Relaxed structures: Im-3m Mo(100) on Im-3m W(100)

1 cell of Mo(100) on 1 of W(100), with [010] along [001]; the film is strained by +0.3% and +0.3% in the plane and −0.1% along its normal. The learned potential PET-MAD placed the film on the substrate, for up to three pairs of terminations. DFT then relaxed up to 6 Å on each side of the interface, with the rest of the substrate held and the rest of the film rigid, and the same atoms of each slab alone.

The interface (Mo8W8), relaxed in r2SCAN+rVV10:
16
Lattice="3.1589 0 0 0 3.1589 0 0 0 38.4" pbc="T T F"
W 1.586 1.579 7.553
W 0.002 0.001 8.948
W 1.58 1.579 10.598
W 0 0 12.142
W 1.579 1.58 13.729
W 3.158 0.002 15.308
W 1.579 1.582 16.886
W 3.157 0.003 18.466
Mo 1.578 1.584 20.036
Mo 3.156 0.006 21.588
Mo 1.576 1.586 23.164
Mo 3.154 0.008 24.696
Mo 1.573 1.588 26.281
Mo 3.155 0.009 27.809
Mo 1.576 1.588 29.466
Mo 0.003 0.014 30.811

The slab of Im-3m W(100) alone (W8), relaxed in r2SCAN+rVV10:
8
Lattice="3.1589 0 0 0 3.1589 0 0 0 24" pbc="T T F"
W 1.586 1.579 6.614
W 0.002 0.001 8.009
W 1.58 1.579 9.659
W 0 0 11.203
W 1.579 1.579 12.795
W 0 0 14.356
W 1.579 1.58 15.968
W 0 0.001 17.36

The strained slab of Im-3m Mo(100) alone (Mo8), relaxed in r2SCAN+rVV10:
8
Lattice="3.1589 0 0 0 3.1589 0 0 0 24" pbc="T T F"
Mo 1.576 1.594 6.702
Mo 3.151 0.013 8.062
Mo 1.571 1.593 9.689
Mo 3.15 0.013 11.202
Mo 1.57 1.593 12.797
Mo 3.151 0.015 14.326
Mo 1.573 1.593 15.983
Mo 0 0.019 17.328
